Relaxed structures from a DFT study of GeCl4 adsorbed on TiN(111), with a full layer of NH in the places of the next N

They can include metastable forms and reference structures, such as a clean host or a free molecule. Learned potentials proposed many of the starting structures, and made any amorphous part.

A slab (Cl4GeH12N48O12Ti48), relaxed in r2SCAN+rVV10 with the first 48 atoms held:
125
Lattice="10.3475 0 0 -5.1737 8.9612 0 0 0 31" pbc="T T F"
O 1.725 0 5
O 6.898 0 5
O -0.862 1.494 5
O 4.311 1.494 5
O 1.725 2.987 5
O 6.898 2.987 5
O -0.862 4.481 5
O 4.311 4.481 5
O -3.449 5.974 5
O 1.725 5.974 5
O -0.862 7.468 5
O 4.311 7.468 5
Ti 3.449 0 5.95
Ti 8.623 0 5.95
Ti 0.862 1.494 5.95
Ti 6.036 1.494 5.95
Ti -1.725 2.987 5.95
Ti 3.449 2.987 5.95
Ti 0.862 4.481 5.95
Ti 6.036 4.481 5.95
Ti -1.725 5.974 5.95
Ti 3.449 5.974 5.95
Ti -4.311 7.468 5.95
Ti 0.862 7.468 5.95
N 0 0 7.17
N 5.174 0 7.17
N 2.587 1.494 7.17
N 7.761 1.494 7.17
N 0 2.987 7.17
N 5.174 2.987 7.17
N -2.587 4.481 7.17
N 2.587 4.481 7.17
N 0 5.974 7.17
N 5.174 5.974 7.17
N -2.587 7.468 7.17
N 2.587 7.468 7.17
Ti 1.725 0 8.389
Ti 6.898 0 8.389
Ti -0.862 1.494 8.389
Ti 4.311 1.494 8.389
Ti 1.725 2.987 8.389
Ti 6.898 2.987 8.389
Ti -0.862 4.481 8.389
Ti 4.311 4.481 8.389
Ti -3.449 5.974 8.389
Ti 1.725 5.974 8.389
Ti -0.862 7.468 8.389
Ti 4.311 7.468 8.389
N 3.449 0.001 9.61
N 8.623 0.001 9.609
N 0.863 1.495 9.61
N 6.036 1.494 9.61
N -1.724 2.987 9.61
N 3.45 2.988 9.61
N 0.862 4.481 9.61
N 6.037 4.48 9.61
N -1.725 5.974 9.61
N 3.449 5.974 9.609
N -4.311 7.468 9.609
N 0.861 7.468 9.61
Ti 0.001 0.002 10.828
Ti 5.173 0.001 10.833
Ti 2.588 1.496 10.833
Ti 7.761 1.495 10.832
Ti 0.002 2.99 10.833
Ti 5.175 2.987 10.833
Ti -2.585 4.48 10.833
Ti 2.587 4.481 10.832
Ti -0.001 5.976 10.833
Ti 5.175 5.974 10.828
Ti -2.586 7.469 10.832
Ti 2.586 7.469 10.828
N 1.726 0.001 12.048
N 6.898 0.001 12.048
N -0.862 1.495 12.048
N 4.311 4.48 12.048
N -3.448 5.974 12.048
N 1.724 5.974 12.048
N 4.312 7.468 12.044
N 4.312 1.494 12.053
N 1.725 2.988 12.052
N 6.899 2.988 12.052
N -0.862 4.481 12.053
N -0.862 7.468 12.052
Ti 3.453 0.003 13.293
Ti 8.625 0.003 13.285
Ti 0.863 1.495 13.287
Ti 6.039 1.5 13.293
Ti -1.725 2.992 13.294
Ti 3.45 2.991 13.293
Ti 0.865 4.483 13.294
Ti 6.037 4.488 13.288
Ti -1.721 5.981 13.294
Ti 3.453 5.979 13.284
Ti -4.31 7.473 13.285
Ti 0.868 7.472 13.288
N 7.761 1.495 14.348
N 2.587 4.482 14.348
N 5.171 5.975 14.342
N -2.586 7.468 14.348
N 2.589 7.471 14.342
N -5.172 8.959 14.342
N 5.176 0.001 14.353
N 2.586 1.492 14.353
N -0.001 2.984 14.355
N 5.173 2.99 14.353
N -2.588 4.485 14.355
N 0.004 5.976 14.355
H 7.789 1.435 15.362
H 2.565 1.48 15.368
H -0.007 2.957 15.37
H 5.171 2.996 15.369
H 2.609 4.523 15.364
H 7.742 4.487 15.37
H 0.015 5.974 15.371
H 5.184 5.989 15.359
H 2.594 7.432 15.358
H -2.649 7.459 15.363
H 0.009 8.942 15.368
H 5.145 8.959 15.359
Cl 8.959 0.54 17.554
Cl 2.828 6.028 17.554
Cl 6.311 6.936 17.55
Ge 4.308 7.489 18.341
Cl 4.311 7.486 20.512

A slab (Cl4GeH12N48O12Ti48), relaxed in r2SCAN+rVV10 with the first 48 atoms held:
125
Lattice="10.3475 0 0 -5.1737 8.9612 0 0 0 31" pbc="T T F"
O 1.725 0 5
O 6.898 0 5
O -0.862 1.494 5
O 4.311 1.494 5
O 1.725 2.987 5
O 6.898 2.987 5
O -0.862 4.481 5
O 4.311 4.481 5
O -3.449 5.974 5
O 1.725 5.974 5
O -0.862 7.468 5
O 4.311 7.468 5
Ti 3.449 0 5.95
Ti 8.623 0 5.95
Ti 0.862 1.494 5.95
Ti 6.036 1.494 5.95
Ti -1.725 2.987 5.95
Ti 3.449 2.987 5.95
Ti 0.862 4.481 5.95
Ti 6.036 4.481 5.95
Ti -1.725 5.974 5.95
Ti 3.449 5.974 5.95
Ti -4.311 7.468 5.95
Ti 0.862 7.468 5.95
N 0 0 7.17
N 5.174 0 7.17
N 2.587 1.494 7.17
N 7.761 1.494 7.17
N 0 2.987 7.17
N 5.174 2.987 7.17
N -2.587 4.481 7.17
N 2.587 4.481 7.17
N 0 5.974 7.17
N 5.174 5.974 7.17
N -2.587 7.468 7.17
N 2.587 7.468 7.17
Ti 1.725 0 8.389
Ti 6.898 0 8.389
Ti -0.862 1.494 8.389
Ti 4.311 1.494 8.389
Ti 1.725 2.987 8.389
Ti 6.898 2.987 8.389
Ti -0.862 4.481 8.389
Ti 4.311 4.481 8.389
Ti -3.449 5.974 8.389
Ti 1.725 5.974 8.389
Ti -0.862 7.468 8.389
Ti 4.311 7.468 8.389
N 3.45 0 9.61
N 8.623 0.001 9.611
N 0.862 1.494 9.61
N 6.036 1.494 9.61
N -1.725 2.988 9.61
N 3.449 2.988 9.609
N 0.862 4.481 9.61
N 6.036 4.482 9.61
N -1.724 5.975 9.61
N 3.45 5.975 9.61
N -4.311 7.469 9.61
N 0.863 7.467 9.61
Ti 0.001 0.001 10.833
Ti 5.176 0 10.832
Ti 2.588 1.496 10.829
Ti 7.761 1.495 10.833
Ti -0.002 2.988 10.832
Ti 5.174 2.988 10.829
Ti -2.585 4.482 10.833
Ti 2.588 4.481 10.829
Ti 0 5.976 10.833
Ti 5.175 5.978 10.832
Ti -2.586 7.468 10.833
Ti 2.587 7.469 10.833
N 1.724 0 12.049
N 4.311 1.495 12.047
N 1.726 2.987 12.047
N 6.899 2.987 12.049
N 4.311 4.481 12.047
N 1.725 5.976 12.049
N 6.899 0 12.052
N -0.863 1.494 12.052
N -0.863 4.481 12.052
N -3.448 5.976 12.052
N -0.862 7.468 12.052
N 4.312 7.469 12.052
Ti 3.451 0.005 13.283
Ti 8.626 0.005 13.291
Ti 0.866 1.499 13.289
Ti 6.038 1.499 13.289
Ti -1.719 2.993 13.295
Ti 3.452 2.992 13.294
Ti 0.865 4.486 13.283
Ti 6.039 4.484 13.283
Ti -1.722 5.979 13.294
Ti 3.452 5.978 13.289
Ti -4.31 7.469 13.295
Ti 0.863 7.475 13.296
N 5.174 0.001 14.346
N 2.585 1.496 14.346
N 0.001 2.989 14.346
N 5.174 2.986 14.345
N 2.59 4.483 14.346
N 5.175 5.974 14.346
N 0.002 0.002 14.354
N 7.76 1.496 14.354
N 7.759 4.481 14.355
N 0.003 5.974 14.355
N -2.586 7.471 14.355
N 2.587 7.467 14.354
H 0.009 0.004 15.369
H 5.139 0.036 15.362
H 2.604 1.473 15.362
H 7.741 1.492 15.369
H 0.047 2.984 15.362
H 5.171 3.007 15.362
H 2.559 4.462 15.361
H 7.731 4.471 15.37
H 0.011 5.947 15.37
H 5.148 5.922 15.361
H 2.586 7.445 15.369
H -2.581 7.486 15.37
Cl 4.068 0.992 17.552
Cl 1.417 3.43 17.55
Cl 4.853 4.508 17.553
Ge 3.446 2.977 18.334
Cl 3.444 2.975 20.503

A slab (Cl4GeH12N48O12Ti48), relaxed in r2SCAN+rVV10 with the first 48 atoms held:
125
Lattice="10.3475 0 0 -5.1737 8.9612 0 0 0 31" pbc="T T F"
O 1.725 0 5
O 6.898 0 5
O -0.862 1.494 5
O 4.311 1.494 5
O 1.725 2.987 5
O 6.898 2.987 5
O -0.862 4.481 5
O 4.311 4.481 5
O -3.449 5.974 5
O 1.725 5.974 5
O -0.862 7.468 5
O 4.311 7.468 5
Ti 3.449 0 5.95
Ti 8.623 0 5.95
Ti 0.862 1.494 5.95
Ti 6.036 1.494 5.95
Ti -1.725 2.987 5.95
Ti 3.449 2.987 5.95
Ti 0.862 4.481 5.95
Ti 6.036 4.481 5.95
Ti -1.725 5.974 5.95
Ti 3.449 5.974 5.95
Ti -4.311 7.468 5.95
Ti 0.862 7.468 5.95
N 0 0 7.17
N 5.174 0 7.17
N 2.587 1.494 7.17
N 7.761 1.494 7.17
N 0 2.987 7.17
N 5.174 2.987 7.17
N -2.587 4.481 7.17
N 2.587 4.481 7.17
N 0 5.974 7.17
N 5.174 5.974 7.17
N -2.587 7.468 7.17
N 2.587 7.468 7.17
Ti 1.725 0 8.389
Ti 6.898 0 8.389
Ti -0.862 1.494 8.389
Ti 4.311 1.494 8.389
Ti 1.725 2.987 8.389
Ti 6.898 2.987 8.389
Ti -0.862 4.481 8.389
Ti 4.311 4.481 8.389
Ti -3.449 5.974 8.389
Ti 1.725 5.974 8.389
Ti -0.862 7.468 8.389
Ti 4.311 7.468 8.389
N 3.45 0 9.61
N 8.623 0 9.61
N 0.862 1.494 9.61
N 6.037 1.493 9.61
N -1.724 2.987 9.611
N 3.449 2.987 9.609
N 0.862 4.481 9.61
N 6.036 4.481 9.609
N -1.725 5.975 9.61
N 3.449 5.975 9.609
N -4.311 7.469 9.61
N 0.862 7.468 9.611
Ti 0.002 0.002 10.833
Ti 5.175 0.001 10.833
Ti 2.587 1.494 10.832
Ti 7.761 1.493 10.833
Ti -0.001 2.988 10.833
Ti 5.175 2.987 10.829
Ti -2.587 4.481 10.832
Ti 2.587 4.482 10.829
Ti -0.001 5.975 10.833
Ti 5.174 5.975 10.829
Ti -2.586 7.47 10.833
Ti 2.587 7.469 10.832
N 4.312 1.493 12.049
N 1.724 2.987 12.049
N 6.899 2.987 12.049
N 4.312 4.481 12.045
N -3.449 5.975 12.048
N 1.724 5.974 12.049
N 4.312 7.469 12.048
N 1.725 0 12.052
N 6.898 0.001 12.052
N -0.862 1.494 12.052
N -0.862 4.481 12.052
N -0.863 7.468 12.052
Ti 3.449 0.004 13.293
Ti 8.623 0.004 13.293
Ti 0.865 1.495 13.294
Ti 6.037 1.501 13.29
Ti -1.721 2.993 13.292
Ti 3.452 2.991 13.284
Ti 0.868 4.485 13.29
Ti 6.037 4.485 13.286
Ti -1.721 5.976 13.292
Ti 3.451 5.977 13.286
Ti -4.311 7.468 13.287
Ti 0.866 7.474 13.291
N 2.587 1.494 14.348
N 5.173 2.989 14.347
N -2.585 4.481 14.345
N 2.589 4.483 14.346
N 5.174 5.973 14.346
N 2.586 7.47 14.345
N 5.173 0.002 14.354
N 7.76 1.497 14.354
N 0.003 2.987 14.354
N 0.003 5.975 14.353
N -2.588 7.465 14.354
N 5.172 8.958 14.354
H 5.168 0.005 15.369
H 2.61 1.53 15.364
H 7.745 1.496 15.37
H 0.008 2.984 15.37
H 5.158 2.995 15.364
H 2.601 4.461 15.363
H 7.699 4.473 15.36
H 0.009 5.961 15.369
H 5.161 5.963 15.362
H -2.608 7.446 15.369
H 2.61 7.41 15.36
H 5.164 8.931 15.369
Cl 3.233 2.842 17.543
Cl 6.429 4.461 17.572
Cl 3.426 6.422 17.574
Ge 4.359 4.569 18.361
Cl 4.352 4.547 20.532

A slab (Cl4GeH12N48O12Ti48), relaxed in r2SCAN+rVV10 with the first 48 atoms held:
125
Lattice="10.3475 0 0 -5.1737 8.9612 0 0 0 31" pbc="T T F"
O 1.725 0 5
O 6.898 0 5
O -0.862 1.494 5
O 4.311 1.494 5
O 1.725 2.987 5
O 6.898 2.987 5
O -0.862 4.481 5
O 4.311 4.481 5
O -3.449 5.974 5
O 1.725 5.974 5
O -0.862 7.468 5
O 4.311 7.468 5
Ti 3.449 0 5.95
Ti 8.623 0 5.95
Ti 0.862 1.494 5.95
Ti 6.036 1.494 5.95
Ti -1.725 2.987 5.95
Ti 3.449 2.987 5.95
Ti 0.862 4.481 5.95
Ti 6.036 4.481 5.95
Ti -1.725 5.974 5.95
Ti 3.449 5.974 5.95
Ti -4.311 7.468 5.95
Ti 0.862 7.468 5.95
N 0 0 7.17
N 5.174 0 7.17
N 2.587 1.494 7.17
N 7.761 1.494 7.17
N 0 2.987 7.17
N 5.174 2.987 7.17
N -2.587 4.481 7.17
N 2.587 4.481 7.17
N 0 5.974 7.17
N 5.174 5.974 7.17
N -2.587 7.468 7.17
N 2.587 7.468 7.17
Ti 1.725 0 8.389
Ti 6.898 0 8.389
Ti -0.862 1.494 8.389
Ti 4.311 1.494 8.389
Ti 1.725 2.987 8.389
Ti 6.898 2.987 8.389
Ti -0.862 4.481 8.389
Ti 4.311 4.481 8.389
Ti -3.449 5.974 8.389
Ti 1.725 5.974 8.389
Ti -0.862 7.468 8.389
Ti 4.311 7.468 8.389
N 3.45 0.001 9.611
N 8.623 0 9.611
N 0.863 1.493 9.611
N 6.036 1.494 9.61
N -1.724 2.987 9.609
N 3.449 2.987 9.611
N 0.863 4.481 9.61
N 6.035 4.481 9.609
N -1.724 5.975 9.609
N 3.449 5.975 9.611
N -4.311 7.468 9.61
N 0.863 7.469 9.611
Ti 0.001 0 10.834
Ti 5.175 0.002 10.834
Ti 2.587 1.495 10.835
Ti 7.762 1.494 10.831
Ti 0.001 2.987 10.831
Ti 5.173 2.989 10.831
Ti -2.586 4.482 10.826
Ti 2.587 4.482 10.834
Ti 0.001 5.976 10.83
Ti 5.173 5.975 10.831
Ti -2.585 7.469 10.831
Ti 2.588 7.469 10.835
N 6.899 2.988 12.044
N -0.862 4.481 12.044
N -3.449 5.974 12.044
N 1.725 0.001 12.052
N 6.899 0 12.052
N -0.862 1.493 12.051
N 4.311 1.494 12.052
N 1.725 2.987 12.052
N 4.311 4.481 12.051
N 1.725 5.975 12.052
N -0.862 7.469 12.05
N 4.311 7.468 12.052
Ti 3.449 0.001 13.294
Ti 8.623 0.008 13.295
Ti 0.863 1.502 13.295
Ti 6.038 1.496 13.287
Ti -1.722 2.992 13.284
Ti 3.456 2.991 13.295
Ti 0.867 4.485 13.287
Ti 6.039 4.485 13.284
Ti -1.722 5.978 13.285
Ti 3.456 5.979 13.295
Ti -4.31 7.474 13.287
Ti 0.863 7.468 13.294
N 7.761 1.497 14.348
N -0.001 2.989 14.348
N 5.176 2.989 14.348
N -2.586 4.482 14.342
N -0.001 5.974 14.347
N 5.176 5.975 14.348
N -2.587 7.467 14.347
N 0.001 0.001 14.354
N 5.174 0.001 14.354
N 2.588 1.494 14.355
N 2.587 4.482 14.354
N 2.587 7.469 14.355
H 5.174 0 15.369
H 2.583 1.486 15.371
H 7.741 1.541 15.363
H -0.042 3.023 15.363
H 5.225 2.993 15.363
H 2.572 4.474 15.37
H 7.752 4.469 15.357
H -0.043 5.926 15.362
H 5.226 5.955 15.363
H -2.607 7.406 15.362
H 2.582 7.461 15.371
H 5.175 8.945 15.369
Cl 6.749 2.694 17.555
Cl -0.472 4.497 17.553
Cl -3.6 6.302 17.554
Ge -2.555 4.499 18.338
Cl -2.55 4.501 20.507

A slab (Cl4GeH12N48O12Ti48), relaxed in r2SCAN+rVV10 with the first 48 atoms held:
125
Lattice="10.3475 0 0 -5.1737 8.9612 0 0 0 31" pbc="T T F"
O 1.725 0 5
O 6.898 0 5
O -0.862 1.494 5
O 4.311 1.494 5
O 1.725 2.987 5
O 6.898 2.987 5
O -0.862 4.481 5
O 4.311 4.481 5
O -3.449 5.974 5
O 1.725 5.974 5
O -0.862 7.468 5
O 4.311 7.468 5
Ti 3.449 0 5.95
Ti 8.623 0 5.95
Ti 0.862 1.494 5.95
Ti 6.036 1.494 5.95
Ti -1.725 2.987 5.95
Ti 3.449 2.987 5.95
Ti 0.862 4.481 5.95
Ti 6.036 4.481 5.95
Ti -1.725 5.974 5.95
Ti 3.449 5.974 5.95
Ti -4.311 7.468 5.95
Ti 0.862 7.468 5.95
N 0 0 7.17
N 5.174 0 7.17
N 2.587 1.494 7.17
N 7.761 1.494 7.17
N 0 2.987 7.17
N 5.174 2.987 7.17
N -2.587 4.481 7.17
N 2.587 4.481 7.17
N 0 5.974 7.17
N 5.174 5.974 7.17
N -2.587 7.468 7.17
N 2.587 7.468 7.17
Ti 1.725 0 8.389
Ti 6.898 0 8.389
Ti -0.862 1.494 8.389
Ti 4.311 1.494 8.389
Ti 1.725 2.987 8.389
Ti 6.898 2.987 8.389
Ti -0.862 4.481 8.389
Ti 4.311 4.481 8.389
Ti -3.449 5.974 8.389
Ti 1.725 5.974 8.389
Ti -0.862 7.468 8.389
Ti 4.311 7.468 8.389
N 0.864 1.496 9.607
N 6.035 1.487 9.614
N -1.719 2.999 9.598
N 3.456 2.979 9.598
N 0.863 4.489 9.613
N 6.037 4.48 9.61
N -1.719 5.976 9.613
N 3.444 5.98 9.612
N 0.862 7.47 9.614
N 6.025 7.466 9.595
N -1.717 8.96 9.612
N 3.442 8.958 9.611
Ti 2.604 1.494 10.825
Ti 7.781 1.53 10.798
Ti -0.003 3.004 10.822
Ti 5.168 2.975 10.831
Ti -2.573 4.482 10.832
Ti 2.61 4.452 10.796
Ti 5.166 5.985 10.827
Ti -2.623 7.467 10.792
Ti 5.165 8.951 10.816
Ti 0.024 6.019 10.887
Ti 2.541 7.471 10.88
Ti 0.02 8.925 10.885
N 1.728 0 12.029
N 6.917 0.032 12.03
N 9.481 1.495 12.033
N 1.73 2.993 12.034
N 6.902 2.985 12.045
N -0.858 4.489 12.049
N 4.307 4.481 12.047
N 1.745 5.942 12.028
N -3.446 5.978 12.039
N -0.9 7.471 12.031
N 4.3 7.468 12.038
N 4.317 1.489 12.052
Ti 8.589 0.004 13.249
Ti 6.07 1.467 13.25
Ti 0.886 4.514 13.245
Ti -1.704 8.931 13.249
Ti 0.86 1.494 13.273
Ti -1.708 3.01 13.326
Ti 3.456 2.97 13.32
Ti 6.031 4.493 13.296
Ti -1.707 6.025 13.251
Ti 3.409 5.976 13.254
Ti 6.021 7.473 13.284
N 0.004 0.01 14.297
N 2.581 1.486 14.327
N 7.771 1.506 14.334
N 0.005 2.993 14.315
N 5.181 2.989 14.336
N -2.589 4.492 14.337
N 2.587 4.468 14.343
N 5.175 5.972 14.321
N -2.602 7.473 14.337
N 5.13 0.09 14.512
N -0.044 5.894 14.506
N 2.703 7.472 14.52
Ti 0.878 7.473 15.081
H 2.396 1.452 15.332
H 0.143 2.845 15.323
H -0.313 5.375 15.347
H 5.142 6.044 15.338
H -5.126 8.914 15.317
H 4.817 0.58 15.354
H 7.828 1.461 15.355
H 5.225 3.014 15.351
H 2.569 4.459 15.36
H 7.707 4.521 15.352
H -2.662 7.49 15.353
H 3.281 7.48 15.381
Cl 4.691 7.605 17.239
Cl 0.845 1.871 17.273
Cl 0.834 7.463 17.277
Ge 9.103 0.851 17.667
Cl 9.199 0.771 19.849

A slab (Cl4GeH12N48O12Ti48), relaxed in r2SCAN+rVV10 with the first 48 atoms held:
125
Lattice="10.3475 0 0 -5.1737 8.9612 0 0 0 31" pbc="T T F"
O 1.725 0 5
O 6.898 0 5
O -0.862 1.494 5
O 4.311 1.494 5
O 1.725 2.987 5
O 6.898 2.987 5
O -0.862 4.481 5
O 4.311 4.481 5
O -3.449 5.974 5
O 1.725 5.974 5
O -0.862 7.468 5
O 4.311 7.468 5
Ti 3.449 0 5.95
Ti 8.623 0 5.95
Ti 0.862 1.494 5.95
Ti 6.036 1.494 5.95
Ti -1.725 2.987 5.95
Ti 3.449 2.987 5.95
Ti 0.862 4.481 5.95
Ti 6.036 4.481 5.95
Ti -1.725 5.974 5.95
Ti 3.449 5.974 5.95
Ti -4.311 7.468 5.95
Ti 0.862 7.468 5.95
N 0 0 7.17
N 5.174 0 7.17
N 2.587 1.494 7.17
N 7.761 1.494 7.17
N 0 2.987 7.17
N 5.174 2.987 7.17
N -2.587 4.481 7.17
N 2.587 4.481 7.17
N 0 5.974 7.17
N 5.174 5.974 7.17
N -2.587 7.468 7.17
N 2.587 7.468 7.17
Ti 1.725 0 8.389
Ti 6.898 0 8.389
Ti -0.862 1.494 8.389
Ti 4.311 1.494 8.389
Ti 1.725 2.987 8.389
Ti 6.898 2.987 8.389
Ti -0.862 4.481 8.389
Ti 4.311 4.481 8.389
Ti -3.449 5.974 8.389
Ti 1.725 5.974 8.389
Ti -0.862 7.468 8.389
Ti 4.311 7.468 8.389
N 0.86 1.487 9.613
N 6.038 1.494 9.607
N -1.719 2.979 9.598
N 3.455 2.999 9.595
N 0.862 4.482 9.61
N 6.038 4.489 9.612
N -1.728 5.981 9.613
N 3.455 5.977 9.612
N -4.311 7.469 9.614
N 0.852 7.466 9.598
N -1.731 8.957 9.611
N 3.456 8.959 9.613
Ti 2.605 1.531 10.791
Ti 7.777 1.494 10.827
Ti -0.008 2.976 10.83
Ti 5.17 3.004 10.816
Ti -2.564 4.453 10.796
Ti 2.601 4.484 10.827
Ti -0.008 5.985 10.834
Ti 2.55 7.466 10.797
Ti -0.007 8.951 10.819
Ti 5.199 6.019 10.886
Ti -2.63 7.468 10.883
Ti -5.152 8.925 10.882
N 1.744 0.033 12.027
N -0.857 1.488 12.05
N 4.309 1.496 12.027
N 1.727 2.985 12.037
N 6.903 2.993 12.033
N 4.316 4.49 12.042
N -3.428 5.945 12.032
N 1.728 5.979 12.045
N -0.872 7.467 12.046
N 4.275 7.469 12.031
N 1.727 8.96 12.036
N -0.866 4.482 12.05
Ti 3.409 0.008 13.242
Ti 0.898 1.465 13.248
Ti 6.063 4.513 13.24
Ti 3.469 8.931 13.248
Ti 6.04 1.497 13.283
Ti -1.706 2.976 13.317
Ti 3.466 3.006 13.303
Ti 0.869 4.492 13.295
Ti -1.766 5.973 13.262
Ti 3.463 6.019 13.253
Ti 0.843 7.481 13.307
N 5.175 0.016 14.304
N 2.598 1.5 14.321
N 7.76 1.489 14.322
N 0.015 2.987 14.338
N 5.177 2.988 14.31
N 2.587 4.486 14.325
N 7.761 4.466 14.343
N -0.002 5.977 14.337
N 2.575 7.472 14.339
N -0.046 0.086 14.51
N 5.125 5.883 14.512
N -2.481 7.474 14.522
Ti -4.309 7.465 15.084
H 5.122 0.063 15.328
H 7.608 1.5 15.333
H 2.666 1.566 15.34
H 5.263 2.923 15.328
H 2.598 4.414 15.343
H 10.003 0.586 15.352
H 0.087 3.003 15.352
H 7.705 4.414 15.358
H 4.854 5.363 15.352
H -0.011 5.948 15.353
H 2.549 7.481 15.355
H -1.917 7.558 15.379
Cl 6.57 2.514 17.296
Cl 3.132 2.871 17.303
Cl 5.982 7.453 17.283
Cl -0.642 8.643 17.436
Ge 4.749 1.73 18.531

A slab (Cl4GeH12N48O12Ti48), relaxed in rev-vdW-DF2 with the first 48 atoms held:
125
Lattice="10.362 0 0 -5.181 8.9737 0 0 0 31.0434" pbc="T T F"
O 1.727 0 5.007
O 6.908 0 5.007
O -0.863 1.496 5.007
O 4.317 1.496 5.007
O 1.727 2.991 5.007
O 6.908 2.991 5.007
O -0.863 4.487 5.007
O 4.317 4.487 5.007
O -3.454 5.982 5.007
O 1.727 5.982 5.007
O -0.863 7.479 5.007
O 4.317 7.479 5.007
Ti 3.454 0 5.958
Ti 8.635 0 5.958
Ti 0.863 1.496 5.958
Ti 6.045 1.496 5.958
Ti -1.727 2.991 5.958
Ti 3.454 2.991 5.958
Ti 0.863 4.487 5.958
Ti 6.045 4.487 5.958
Ti -1.727 5.982 5.958
Ti 3.454 5.982 5.958
Ti -4.317 7.479 5.958
Ti 0.863 7.479 5.958
N 0 0 7.18
N 5.181 0 7.18
N 2.591 1.496 7.18
N 7.772 1.496 7.18
N 0 2.991 7.18
N 5.181 2.991 7.18
N -2.591 4.487 7.18
N 2.591 4.487 7.18
N 0 5.982 7.18
N 5.181 5.982 7.18
N -2.591 7.479 7.18
N 2.591 7.479 7.18
Ti 1.727 0 8.401
Ti 6.908 0 8.401
Ti -0.863 1.496 8.401
Ti 4.317 1.496 8.401
Ti 1.727 2.991 8.401
Ti 6.908 2.991 8.401
Ti -0.863 4.487 8.401
Ti 4.317 4.487 8.401
Ti -3.454 5.982 8.401
Ti 1.727 5.982 8.401
Ti -0.863 7.479 8.401
Ti 4.317 7.479 8.401
N 3.455 0 9.623
N 8.635 0.001 9.625
N 0.863 1.496 9.623
N 6.045 1.496 9.623
N -1.728 2.992 9.623
N 3.454 2.992 9.621
N 0.863 4.487 9.623
N 6.045 4.489 9.623
N -1.726 5.983 9.623
N 3.455 5.984 9.623
N -4.317 7.48 9.623
N 0.864 7.478 9.623
Ti 0.002 0.002 10.85
Ti 5.186 0 10.847
Ti 2.591 1.499 10.842
Ti 7.772 1.498 10.85
Ti -0.003 2.991 10.847
Ti 5.181 2.992 10.841
Ti -2.587 4.489 10.848
Ti 2.593 4.489 10.842
Ti -0.001 5.986 10.848
Ti 5.182 5.989 10.846
Ti -2.59 7.478 10.847
Ti 2.591 7.479 10.849
N 1.725 0 12.064
N 6.908 0.001 12.07
N -0.863 1.497 12.069
N 4.319 1.498 12.06
N 1.729 2.991 12.06
N 6.91 2.991 12.064
N -0.865 4.488 12.067
N 4.316 4.488 12.06
N -3.453 5.985 12.067
N 1.728 5.986 12.064
N -0.862 7.478 12.067
N 4.318 7.479 12.069
Ti 3.453 0.004 13.291
Ti 8.637 0.004 13.308
Ti 0.868 1.501 13.31
Ti 6.044 1.501 13.309
Ti -1.719 2.997 13.317
Ti 3.456 2.995 13.31
Ti 0.867 4.494 13.29
Ti 6.048 4.488 13.29
Ti -1.725 5.986 13.314
Ti 3.456 5.984 13.309
Ti -4.317 7.476 13.317
Ti 0.861 7.487 13.317
N 0.003 0.002 14.381
N 5.178 0.003 14.372
N 2.588 1.5 14.366
N 7.771 1.498 14.381
N 0.003 2.995 14.372
N 5.181 2.989 14.365
N 2.595 4.489 14.365
N 7.769 4.487 14.38
N 0.003 5.982 14.38
N 5.182 5.98 14.371
N -2.59 7.482 14.38
N 2.59 7.477 14.381
H 0.013 0.005 15.406
H 5.119 0.052 15.397
H 2.642 1.457 15.391
H 7.751 1.499 15.405
H 0.075 3.01 15.397
H 5.182 3.05 15.391
H 2.529 4.455 15.39
H 7.728 4.479 15.405
H 0.019 5.944 15.405
H 5.16 5.897 15.395
H -2.577 7.508 15.405
H 2.589 7.453 15.405
Cl 3.839 0.889 17.533
Cl 1.434 3.732 17.525
Cl 5.109 4.387 17.527
Ge 3.459 3.007 18.338
Cl 3.455 3.01 20.547
